Relaxed structures: Zn3Au on amorphous HfO2

The learned potential PET-MAD made the oxide and the electrode by melting and quenching. DFT then relaxed the atoms toward forces of 0.1 eV/Å.

A periodic stack of oxide and electrode (Au20Hf42O84Zn58), relaxed in r2SCAN:
204
Lattice="10.5 0 0 0 10.5 0 0 0 27.097" pbc="T T T"
O 8.749 3.451 0.169
Hf 3.833 6.137 0.184
Hf 5.291 0.527 0.356
O 1.125 2.555 0.854
O 6.887 9.589 0.874
Hf 6.805 7.435 1.02
O 0.064 8.147 1.154
O 0.53 5.071 1.547
O 8.899 1.155 1.582
O 3.289 4.655 1.637
O 5.426 6.102 1.592
O 3.044 7.227 1.76
O 4.495 9.854 1.814
O 1.743 10.213 1.832
Hf 10.256 10.055 1.936
O 5.894 1.516 2.125
O 8.449 6.863 2.232
Hf 1.819 3.612 2.495
Hf 10.411 6.648 2.55
Hf 3.004 9.034 2.82
Hf 6.703 10.058 2.934
O 6.43 8.078 2.97
Hf 4.117 5.798 3.179
O 8.761 9.312 3.182
Hf 8.973 2.276 3.331
O 2.818 2.087 3.465
O 1.117 7.945 3.638
O 10.422 0.697 3.665
Hf 4.818 2.112 3.694
O 0.156 3.452 3.651
O 5.228 4.133 3.703
O 7.902 3.796 4.144
O 2.461 4.96 4.118
O 7.695 1.015 4.199
O 4.063 7.59 4.222
O 5.13 0.172 4.271
O 9.536 6.045 4.34
Hf 8.021 7.54 4.268
O 2.369 9.982 4.651
Hf 1.357 1.333 5.047
O 7.168 9.288 5.146
O 6.552 6.483 5.28
Hf 9.062 10.428 5.429
O 9.792 2.155 5.507
Hf 6.353 4.325 5.471
Hf 9.602 4.278 5.473
O 9.618 8.428 5.531
O 5.637 2.346 5.638
Hf 1.185 8.557 5.551
Hf 6.082 0.243 6.075
O 2.317 2.724 6.096
O 4.493 5.258 6.062
Hf 4.72 7.34 6.091
Hf 2.476 4.652 6.227
O 0.517 10.418 6.271
O 2.6 7.338 6.442
O 0.586 5.067 6.467
O 7.988 4.351 6.709
O 5.046 9.227 6.891
O 7.876 0.49 6.966
Zn 2.392 7.124 8.507
Zn 8.272 3.819 8.625
Zn 8.382 1.172 8.829
Zn 4.934 9.094 8.921
Au 4.947 6.516 9.063
Au 2.757 4.708 9.177
Zn 0.164 0.186 9.34
Zn 0.256 5.413 9.315
Au 10.445 2.743 9.447
Zn 0.318 8.07 9.591
Au 2.448 9.499 9.551
Au 6.464 2.609 10.078
Zn 6.656 0.02 10.29
Zn 4.294 0.647 10.275
Zn 7.049 5.3 10.263
Zn 6.794 7.937 10.306
Zn 8.909 9.467 10.625
Zn 1.958 1.394 10.663
Zn 3.906 3.054 10.916
Au 9.029 6.87 10.899
Zn 3.708 7.872 11.223
Zn 9.515 4.395 11.297
Zn 1.497 3.831 11.382
Zn 1.14 6.506 11.524
Zn 3.511 5.431 11.82
Zn 10.15 1.299 11.88
Zn 0.777 9.324 11.863
Zn 5.861 4.142 12.134
Zn 5.699 6.621 12.21
Zn 5.38 1.434 12.435
Zn 7.987 2.823 12.538
Zn 5.623 9.167 12.5
Au 7.843 0.247 12.657
Au 3.218 10.132 12.684
Zn 8.012 8.111 13.011
Zn 7.946 5.477 13.053
Zn 1.984 2.031 13.203
Zn 2.329 7.752 13.398
Zn 10.263 3.452 13.583
Zn 10.162 6.837 13.738
Au 4.069 3.533 13.845
Au 1.701 5.188 13.795
Zn 1.152 10.368 14.397
Zn 3.806 1.117 14.726
Zn 9.256 1.187 14.694
Au 6.572 2.15 14.677
Au 6.079 7.254 14.721
Zn 6.927 9.812 14.895
Au 9.517 9.079 14.993
Zn 4.12 8.9 15.141
Zn 6.095 4.712 15.248
Zn 3.568 6.361 15.455
Zn 8.275 6.126 15.633
Zn 0.864 2.162 15.683
Zn 0.088 4.88 15.806
Zn 8.441 3.469 15.888
Zn 2.625 3.937 15.931
Au 1.687 8.28 15.889
Au 5.239 0.237 16.632
Zn 7.689 1.008 16.812
Zn 5.096 2.808 16.771
Zn 9.992 7.335 17.035
Zn 5.535 6.864 17.215
Au 7.622 8.495 17.152
Zn 2.94 1.623 17.343
Zn 1.716 6.09 17.515
Zn 3.233 9.625 17.715
Zn 9.663 2.116 17.815
Au 6.814 4.473 17.928
Au 3.988 4.882 17.914
Zn 9.394 4.795 17.989
Au 1.266 3.513 18.208
Zn 9.091 10.101 18.443
Au 1.013 0.381 18.504
Zn 1.317 8.372 18.569
Zn 5.578 9.04 18.636
Zn 7.708 6.652 18.902
Zn 3.728 7.248 19.13
O 5.661 2.113 20.042
O 8.412 0.39 20.328
Hf 4.326 3.5 20.317
O 5.922 9.493 20.533
O 0.167 5.686 20.764
O 7.678 7.099 20.836
Hf 1.19 4.019 21.004
O 2.965 5.002 21.014
O 4.809 7.18 20.991
Hf 6.602 0.775 21.107
Hf 10.195 0.51 21.195
O 2.944 2.443 21.321
O 10.369 2.493 21.477
O 1.642 10.431 21.693
O 5.422 4.487 21.784
Hf 9.293 6.487 21.878
O 9.972 8.848 21.944
Hf 6.33 8.136 21.981
Hf 4.022 6.032 22.41
O 7.385 2.064 22.524
O 8.688 4.609 22.511
O 5.053 0.894 22.674
Hf 3.102 0.948 22.754
Hf 1.389 8.674 22.759
O 2.285 6.89 22.915
O 7.132 9.914 22.916
Hf 6.863 3.909 23.022
O 1.043 4.026 23.102
O 9.744 0.756 23.181
O 7.987 7.488 23.416
O 3.13 9.501 23.498
Hf 9.847 2.857 23.562
O 10.407 6.732 23.586
O 5.054 7.543 23.58
Hf 8.974 9.354 23.905
O 3.495 4.831 24.026
Hf 6.534 1.035 24.317
O 5.548 2.92 24.436
Hf 1.468 5.582 24.421
O 0.559 9.236 24.422
O 2.611 1.736 24.55
O 7.074 5.157 24.581
O 8.073 2.727 24.763
O 9.931 4.547 24.937
Hf 8.79 6.365 25.074
Hf 4.087 8.611 25.116
O 8.128 0.128 25.233
Hf 3.775 3.335 25.37
O 5.239 10.294 25.448
O 0.085 2.17 25.596
O 2.636 7.129 25.723
O 9.155 8.25 25.679
O 2.1 4.356 26.074
Hf 6.972 4.02 26.239
O 0.264 6.316 26.19
O 2.467 9.656 26.243
Hf 0.705 8.354 26.331
Hf 1.764 1.048 26.503
Hf 8.85 1.432 26.612
O 6.692 1.826 26.606
O 4.985 4.481 26.562
O 5.128 7.609 26.627
Hf 0.159 4.133 26.849
O 7.701 5.972 26.823
O 3.678 1.755 26.929
O 10.446 10.455 26.95

A periodic stack of oxide and electrode (Au20Hf42O84Zn58), relaxed in r2SCAN:
204
Lattice="10.5 0 0 0 10.5 0 0 0 26.8215" pbc="T T T"
O 6.287 9.165 0.002
Hf 5.038 3.462 0.151
Hf 7.289 0.414 0.27
O 8.896 8.322 0.275
O 4.258 1.545 0.41
O 6.826 2.336 0.654
O 0.719 5.969 0.849
Hf 2.172 7.723 0.832
O 3.479 9.358 0.975
O 3.51 3.762 1.461
O 8.93 0.219 1.557
O 1.974 1.223 1.702
O 9.2 3.506 1.726
O 6.614 7.157 1.733
Hf 5.185 8.661 1.742
O 3.817 6.914 1.838
Hf 10.447 1.673 1.899
O 5.808 4.448 1.897
O 0.939 8.595 2.063
O 6.299 10.337 2.124
Hf 9.517 8.705 2.261
Hf 3.712 1.854 2.413
Hf 10.381 5.106 2.507
Hf 7.268 3.224 2.586
O 9.051 6.696 2.602
Hf 3.924 5.179 2.882
O 0.659 3.219 3.154
O 1.92 5.539 3.322
O 5.73 1.991 3.4
O 0.16 0.495 3.63
Hf 7.121 6.834 3.707
O 3.347 0.388 3.786
O 8.298 1.832 3.838
O 8.076 8.854 3.788
O 7.806 4.749 3.912
O 5.527 8.404 3.854
Hf 6.928 0.266 4.041
O 3.361 3.204 3.99
O 5.23 5.713 4.37
O 0.16 8.371 4.401
O 10.427 5.363 4.662
Hf 1.677 10 4.737
O 2.756 8.187 4.806
Hf 1.517 3.721 4.891
Hf 1.344 6.756 5.214
Hf 9.788 1.347 5.3
O 5.534 0.164 5.487
Hf 3.9 1.522 5.535
O 1.687 1.789 5.464
O 8.165 6.882 5.504
Hf 4.517 8.804 5.597
O 8.302 0.027 5.651
Hf 8.57 4.862 5.791
Hf 9.231 8.646 5.848
O 9.874 3.257 5.882
O 2.576 5.26 5.88
O 0.243 10.207 6.217
O 3.145 10.24 6.277
Hf 4.858 5.064 6.421
O 4.401 3.13 6.492
O 6.799 4.604 6.538
O 0.22 7.293 6.761
O 5.034 7.324 6.752
Zn 10.491 10.364 8.346
Au 8.207 8.937 8.548
Zn 5.865 7.353 8.688
Zn 0.062 7.752 8.704
Au 4.335 5.19 9.156
Zn 8.361 0.956 9.322
Au 0.188 2.143 9.368
Zn 6.791 4.479 9.392
Zn 9.493 4.486 9.491
Zn 2.399 6.908 9.687
Zn 8.223 6.665 9.893
Au 1.676 4.449 10.001
Zn 6.195 9.658 9.967
Au 1.689 9.417 10.05
Zn 5.941 1.764 10.339
Zn 3.901 0.313 10.41
Zn 3.677 2.919 10.434
Zn 4.17 8.39 10.747
Au 8.074 2.882 11.036
Zn 0.059 6.287 10.988
Zn 9.681 8.716 11.014
Au 5.928 6.364 11.28
Zn 1.742 1.228 11.466
Zn 7.988 10.399 11.663
Zn 10.458 3.753 11.838
Zn 3.52 5.427 11.793
Zn 5.682 3.885 11.945
Zn 8.173 5.296 12.141
Zn 9.839 1.371 12.253
Au 2.03 7.58 12.346
Zn 4.515 1.714 12.606
Zn 7.355 8.076 12.565
Zn 5.75 9.99 12.587
Zn 0.606 9.743 12.755
Au 2.564 3.323 12.985
Zn 4.654 7.545 13.179
Au 3.234 9.945 13.202
Zn 7.2 1.675 13.295
Zn 1.133 5.472 13.427
Au 9.622 7.25 13.377
Zn 0.436 2.714 14.272
Au 6.941 4.096 14.272
Zn 9.456 4.804 14.493
Zn 9.812 0.427 14.69
Zn 5.306 0.742 14.853
Zn 2.562 1.365 14.859
Zn 4.571 3.261 14.903
Zn 2.76 7.167 14.931
Zn 7.555 6.51 15.018
Au 6.138 8.663 14.992
Au 4.943 5.808 15.241
Zn 8.653 2.574 15.443
Zn 2.437 4.643 15.422
Au 1.198 9.372 15.361
Zn 9.033 8.642 15.578
Zn 0.372 6.803 15.67
Zn 7.612 0.222 15.759
Zn 3.73 9.596 15.915
Zn 0.84 1.329 16.738
Zn 10.483 3.75 16.695
Zn 4.086 1.593 16.937
Au 6.59 2.249 16.989
Zn 6.632 4.86 17.137
Zn 4.766 7.768 17.241
Au 8.99 5.822 17.361
Zn 7.188 7.645 17.385
Zn 2.255 7.889 17.414
Zn 5.802 10.146 17.549
Au 2.366 3.402 17.696
Zn 3.618 5.68 17.659
Zn 9.1 1.747 17.812
Zn 1.081 5.675 17.865
Zn 10.308 7.989 18.063
Au 8.462 9.73 18.07
Au 2.626 10.412 18.139
Zn 4.853 3.598 18.383
Zn 0.251 10.399 18.895
Zn 5.534 6.615 19.425
O 8.714 2.674 19.602
O 6.121 10.439 19.759
Hf 8.14 4.858 19.964
O 4.893 2.545 20.18
O 1.342 2.683 20.179
Hf 3.018 1.728 20.393
Hf 6.976 1.708 20.372
O 4.452 7.954 20.652
O 4.631 5.35 20.778
O 7.29 6.498 20.759
O 0.133 0.371 20.89
O 1.76 5.935 20.929
O 6.904 3.728 21.04
O 9.78 4.582 21.061
Hf 10.184 2.423 21.171
O 3.3 0.036 21.339
Hf 5.071 9.748 21.278
O 9.585 7.635 21.524
Hf 3.381 6.646 21.739
O 8.398 1.502 21.933
Hf 5.036 3.783 21.934
O 5.934 1.089 22.115
Hf 0.216 6.069 22.133
Hf 10.489 9.375 22.143
O 3.299 2.687 22.259
O 1.57 8.064 22.472
Hf 7.675 7.409 22.605
O 6.062 8.847 22.851
O 0.549 2.56 23.024
O 3.702 4.991 23.088
O 8.718 9.259 23.142
O 8.803 5.789 23.247
O 6.239 5.947 23.508
Hf 7.215 1.481 23.643
O 6.201 3.248 23.685
O 1.199 5.265 23.711
O 3.856 7.535 23.68
Hf 2.3 3.458 23.895
O 0.465 10.104 24.022
O 8.618 2.848 24.439
Hf 7.655 4.639 24.426
Hf 2.082 8.394 24.47
O 0.08 7.471 24.632
Hf 4.569 5.832 24.765
Hf 5.416 9.049 24.828
Hf 10.424 1.829 24.919
O 7.582 7.966 24.856
O 2.149 1.714 24.985
O 3.546 9.765 25.05
O 6.22 0.434 25.062
Hf 9.394 9.035 25.128
O 8.731 0.477 25.47
O 0.554 3.692 25.519
O 3.766 4.051 25.457
Hf 0.352 5.653 25.66
O 2.378 6.756 25.766
O 6.232 4.982 25.977
O 8.759 5.625 25.966
O 5.233 7.303 25.97
O 1.353 9.166 26.303
Hf 2.438 0.481 26.576
Hf 7.275 6.982 26.62
O 0.381 1.233 26.78

A periodic stack of oxide and electrode (Au20Hf42O84Zn58), relaxed in r2SCAN:
204
Lattice="10.5 0 0 0 10.5 0 0 0 27.1451" pbc="T T T"
Hf 3.337 6.741 0.017
O 1.085 0.393 0.183
Hf 2.92 9.967 0.17
O 6.035 0.716 0.293
Hf 0.974 4.425 0.439
Hf 6.422 9.264 0.807
O 9.709 5.611 0.987
O 7.956 2.223 1.228
O 7.062 5.13 1.222
O 10.277 3.088 1.285
Hf 10.005 1.012 1.368
O 1.896 6.129 1.373
O 7.598 7.649 1.376
O 4.729 2.745 1.472
O 4.501 6.096 1.58
Hf 0.598 7.875 1.579
O 3.724 0.352 1.875
O 2.343 3.764 1.933
O 2.376 8.785 1.915
Hf 8.639 4.074 2.141
O 9.913 9.473 2.098
Hf 6.169 1.574 2.283
O 5.323 8.471 2.428
O 7.156 10.315 2.444
O 1.204 1.197 2.616
Hf 6.284 6.604 2.563
Hf 3.082 2.127 2.828
Hf 3.166 5.397 3.132
O 0.412 7.214 3.36
O 9.329 1.119 3.484
O 7.08 2.982 3.463
Hf 3.793 9.351 3.462
O 7.501 5.43 3.742
O 9.71 3.846 3.816
Hf 8.521 9.619 3.791
O 4.881 0.823 3.949
O 4.176 3.622 4
O 5.022 6.011 4.135
O 3.037 7.358 4.104
O 7.682 7.881 4.185
Hf 0.675 0.779 4.527
O 1.877 4.843 4.619
O 2.113 9.761 4.611
O 2.258 2.037 4.712
Hf 8.316 2.278 5.024
Hf 1.15 7.923 5.048
Hf 6.045 4.336 5.097
O 10.161 9.448 5.054
O 7.524 0.314 5.205
Hf 8.224 6.393 5.394
O 4.816 9.009 5.391
Hf 0.172 4.336 5.537
O 10.191 2.154 5.769
O 8.214 4.289 5.825
O 10.215 6.354 5.812
Hf 5.553 0.527 5.931
O 6.343 2.473 5.864
Hf 4.338 7.051 5.911
Hf 3.159 3.296 6.024
O 4.443 4.812 6.309
O 6.466 6.388 6.311
O 2.42 7.38 6.551
O 4.029 1.62 6.778
O 1.524 3.817 6.996
Zn 6.881 6.306 8.416
Zn 2.209 7.795 8.481
Zn 4.146 0.923 8.719
Zn 4.511 8.823 8.704
Au 8.524 4.246 8.778
Au 6.497 10.291 8.797
Zn 0.891 4.144 8.879
Zn 9.57 6.51 9.024
Au 4.38 6.345 9.128
Zn 7.183 2.146 9.274
Zn 5.855 4.259 9.565
Zn 9.996 2.37 9.754
Zn 8.843 0.132 9.887
Zn 8.046 8.308 9.882
Zn 0.077 8.637 9.898
Zn 2.255 2.023 9.989
Zn 2.574 9.799 10.047
Zn 3.123 4.302 10.185
Au 1.288 6.255 10.262
Zn 0.545 0.437 10.777
Zn 5.823 7.92 10.8
Zn 4.74 2.295 10.857
Zn 7.433 5.934 11.12
Zn 9.857 4.607 11.25
Zn 7.022 0.79 11.501
Au 4.764 10.185 11.56
Zn 7.004 3.434 11.694
Zn 4.871 5.356 11.708
Au 3.394 7.629 11.676
Zn 9.112 2.132 12.139
Zn 1.127 3.053 12.191
Au 9.524 7.131 12.154
Zn 1.198 8.849 12.219
Zn 2.795 0.918 12.493
Zn 2.16 5.473 12.504
Zn 7.585 8.909 12.514
Au 3.651 3.299 13.173
Au 0.423 0.684 13.359
Zn 8.43 4.909 13.366
Zn 5.609 1.556 13.517
Au 5.831 7.115 13.468
Zn 4.069 8.975 13.832
Au 8.088 0.425 14.038
Zn 5.853 4.553 13.962
Zn 9.791 8.956 14.054
Au 1.947 7.393 14.348
Au 1.018 4.397 14.551
Zn 3.653 5.533 14.635
Zn 9.95 6.568 14.732
Zn 9.943 2.328 14.975
Zn 6.31 9.22 15.038
Zn 1.986 9.867 14.956
Au 7.419 2.962 15.088
Zn 2.217 2.085 15.225
Zn 7.327 6.232 15.356
Au 4.239 0.483 15.473
Zn 9.223 4.541 15.937
Zn 4.891 2.997 15.96
Zn 8.645 9.408 16.388
Zn 6.717 0.922 16.485
Zn 0.463 8.323 16.523
Au 0.456 0.464 16.656
Zn 4.966 5.813 16.843
Au 2.803 4.291 16.866
Zn 2.669 7.082 16.852
Zn 9.007 6.82 17.243
Zn 0.62 3.04 17.283
Au 6.678 7.778 17.288
Zn 8.919 1.748 17.438
Zn 0.681 5.676 17.407
Zn 5.199 9.681 17.621
Zn 2.675 9.861 17.596
Au 4.668 1.434 18.39
Zn 6.947 2.825 18.35
Zn 4.736 3.977 18.538
Au 9.13 4.34 18.497
Zn 6.866 5.523 18.562
Zn 4.236 7.703 18.638
O 4.275 3.958 20.598
O 4.038 7.464 20.594
O 1.198 6.315 20.686
O 6.63 6.051 20.838
O 1.042 9.788 20.758
O 1.454 2.692 20.886
Hf 4.829 2.107 21.043
O 6.867 2.43 21.01
O 9.554 4.414 21.145
O 9.14 8.056 21.36
Hf 7.649 4.359 21.488
Hf 0.994 4.516 21.508
Hf 0.629 7.993 21.512
O 6.231 9.371 21.47
Hf 4.488 5.709 21.65
Hf 0.971 0.99 21.73
O 3.511 0.568 21.838
Hf 7.322 7.736 21.918
Hf 4.27 9.039 21.92
O 9.534 0.999 22.189
Hf 7.608 1.303 22.678
O 2.837 5.113 22.695
O 5.764 4.556 22.777
O 2.356 8.552 22.777
O 5.167 7.27 22.886
O 5.491 1.55 22.997
O 8.117 5.731 23.156
O 7.95 3.113 23.314
O 0.53 4.349 23.516
O 0.253 7.286 23.467
O 1.725 1.437 23.603
O 7.373 8.345 23.828
Hf 3.764 0.992 24.032
O 4.692 9.614 23.956
Hf 6.821 4.473 24.448
Hf 9.824 5.749 24.419
O 7.675 0.513 24.582
O 3.809 3.067 24.56
Hf 2.341 4.474 24.612
Hf 1.64 8.272 24.662
Hf 5.387 7.915 24.823
O 10.466 9.745 24.782
O 3.401 7.05 25.061
Hf 8.577 9.189 25.229
O 2.438 10.067 25.189
Hf 0.808 1.107 25.447
O 6.122 6.008 25.584
O 8.513 4.782 25.663
O 1 5.644 25.747
O 9.313 7.325 25.795
O 6.28 3.029 25.858
O 1.437 3.063 26.006
O 6.893 8.285 26.216
O 3.726 1.188 26.269
O 9.605 1.7 26.275
Hf 7.626 1.51 26.391
O 3.363 4.763 26.542
Hf 4.42 2.991 26.629
O 1.733 8.147 26.799
Hf 7.857 6.349 26.909
O 4.497 8.579 26.936
O 8.355 10.139 27.075

A periodic stack of oxide and electrode (Au20Hf42O84Zn58), relaxed in r2SCAN:
204
Lattice="10.5 0 0 0 10.5 0 0 0 26.63" pbc="T T T"
O 9.118 8.581 -0.001
Hf 5.705 4.676 0.06
O 4.915 0.692 0.166
Hf 3.375 2.187 0.436
Hf 3.569 7.346 0.371
Hf 7.476 7.385 0.491
O 1.453 1.512 0.75
O 7.351 0.02 0.975
O 9.349 6.3 0.996
O 9.237 3.12 1.098
O 5.568 8.015 1.129
O 1.793 6.682 1.327
O 4.343 5.694 1.394
O 3.285 9.16 1.363
O 6.98 5.545 1.543
Hf 7.314 2.089 1.585
O 5.447 3.141 1.634
O 0.724 9.635 1.564
Hf 5.237 9.987 1.75
Hf 9.234 9.704 1.888
O 2.921 3.553 2.119
Hf 9.017 4.81 2.258
O 3.586 1.046 2.35
O 7.919 8.213 2.42
Hf 2.373 5.471 2.786
O 8.844 0.836 2.931
Hf 2.101 10.288 2.881
O 6.038 1.156 3.05
O 7.815 3.332 3.08
O 0.378 4.472 3.07
Hf 5.814 5.808 3.217
Hf 4.344 2.733 3.402
O 3.932 6.447 3.687
O 4.88 9.484 3.68
O 1.146 1.251 3.935
O 8.041 5.715 3.88
O 9.896 9.006 3.882
O 5.657 4.139 4.313
Hf 8.079 7.79 4.396
Hf 0.833 3.146 4.508
O 1.562 6.499 4.535
O 2.338 9.061 4.5
O 2.737 4.033 4.611
O 6.119 7.295 4.567
Hf 9.134 0.539 4.919
Hf 5.804 0.281 5.031
Hf 4.195 8.059 5.025
O 4.303 1.666 5.136
O 9.502 2.584 5.073
Hf 7.603 3.527 5.095
O 7.588 9.662 5.051
Hf 0.65 8.277 5.445
O 7.279 1.624 5.585
O 9.37 7.212 5.841
O 0.586 4.405 6.212
Hf 2.405 5.487 6.163
O 10.41 10.065 6.204
O 4.904 9.464 6.267
O 3.938 6.72 6.538
O 8.179 4.659 6.588
Zn 3.709 2.264 6.895
O 1.139 6.948 7.005
Hf 9.762 5.674 7.101
Zn 0.361 10.392 8.173
Zn 5.141 9.555 8.289
Zn 4.955 6.916 8.394
Zn 3.082 3.781 8.613
Zn 7.202 7.966 8.736
Zn 2.754 0.296 8.759
Zn 1.04 7.932 8.89
Au 4.977 1.613 8.988
Zn 1.027 2.288 8.989
Zn 7.21 0.026 9.183
Zn 7.138 5.475 9.225
Au 9.498 6.442 9.706
Zn 9.295 9.096 9.769
Au 9.393 1.185 9.94
Zn 1.05 4.7 9.854
Zn 7.158 2.415 10.025
Zn 5.165 4.092 9.988
Zn 3.223 5.867 9.974
Au 3.326 8.502 9.985
Zn 9.274 3.803 10.281
Zn 1.062 10.291 10.778
Zn 4.498 0.057 11.049
Au 5.454 6.624 11.062
Zn 3.522 2.44 11.219
Zn 1.306 6.888 11.212
Zn 7.85 7.811 11.469
Au 0.993 2.357 11.634
Zn 7.114 4.375 11.625
Au 7.321 0.039 11.825
Zn 2.2 4.552 12.216
Zn 9.302 5.662 12.281
Au 10.182 8.611 12.331
Zn 5.682 8.703 12.477
Zn 2.361 8.955 12.524
Au 8.792 2.433 12.58
Zn 5.95 2.056 12.711
Au 4.734 4.321 12.899
Zn 3.518 6.593 13.246
Zn 3.538 0.806 13.28
Zn 6.708 6.295 13.288
Zn 0.087 0.542 13.394
Au 0.864 6.206 13.824
Zn 8.257 9.369 14.041
Zn 10.428 3.761 14.091
Zn 7.56 4.036 14.196
Zn 6.007 0.104 14.357
Au 4.07 8.783 14.426
Zn 8.761 6.774 14.645
Zn 8.225 1.409 14.834
Au 1.887 2.162 14.782
Zn 2.71 4.618 14.91
Zn 0.142 8.65 14.889
Zn 4.47 2.542 14.992
Zn 6.345 7.833 15.216
Zn 5.461 5.235 15.258
Zn 2.114 10.162 15.271
Zn 2.389 7.482 15.869
Zn 10.406 0.641 16.004
Au 8.911 4.74 16.34
Au 6.585 3.046 16.423
Zn 0.095 6.598 16.528
Zn 4.511 10.247 16.471
Zn 0.648 3.552 16.595
Au 8.62 8.73 16.665
Zn 6.947 0.488 16.757
Au 4.682 6.911 17.137
Zn 8.986 2.245 17.232
Zn 0.634 8.963 17.412
Zn 4.568 4.37 17.481
Au 2.231 5.382 17.462
Zn 7.342 6.585 17.475
Zn 6.292 8.865 17.766
Au 2.148 0.518 17.863
Au 4.552 1.863 17.856
Zn 3.658 8.889 18.432
Zn 2.295 3.004 18.543
Zn 7.752 4.412 18.558
O 9.145 1.547 19.134
O 0.309 9.004 19.61
Hf 0.164 0.437 19.892
O 5.734 2.306 20.402
O 7.953 3.891 20.405
Hf 7.618 1.808 20.514
O 4 8.473 20.474
O 1.891 6.281 20.575
O 5.958 5.971 20.745
Hf 4.081 6.45 20.852
Hf 0.244 7.45 20.9
O 6.532 10.233 20.918
O 3.515 4.415 21.04
O 8.656 7.68 20.972
O 9.05 0.197 21.244
O 3.43 1.091 21.267
Hf 1.485 4.453 21.547
Hf 7.814 5.728 21.477
O 10.05 5.584 21.619
Hf 4.612 10.007 21.594
O 0.911 0.853 21.752
Hf 4.524 2.833 21.83
Hf 7.734 9.116 22.114
O 0.072 3.236 22.444
O 7.823 2 22.512
O 0.928 8.201 22.5
Hf 9.774 1.346 22.928
O 4.02 6.832 22.869
O 7.155 7.19 22.875
O 2.716 3.068 23.071
O 3.12 9.57 23.129
Hf 2.42 1.009 23.193
O 5.778 9.236 23.184
O 4.625 1.163 23.321
O 5.496 3.753 23.319
O 8.006 4.677 23.256
O 1.627 5.388 23.29
O 8.798 9.986 23.67
Hf 9.921 4.83 23.782
Hf 2.327 7.736 23.803
Hf 7.098 2.93 24.2
Hf 5.75 7.252 24.289
O 0.675 0.935 24.414
O 9.954 6.745 24.404
O 9.245 2.701 24.598
Hf 3.075 4.499 24.655
Hf 4.907 10.383 24.85
O 6.747 0.955 24.869
O 4.106 8.377 25.219
O 2.953 0.627 25.337
O 4.592 5.807 25.327
O 2.251 6.295 25.486
O 1.323 8.531 25.498
O 6.707 8.717 25.515
Hf 8.124 10.16 25.54
O 6.939 6.127 25.657
O 1.978 3.345 25.842
O 4.408 3.354 25.79
O 10.417 4.713 25.782
Hf 0.238 6.761 26.181
Hf 1.163 10.38 26.186
Hf 0.001 2.721 26.251
O 7.076 3.227 26.266
O 9.699 0.606 26.508
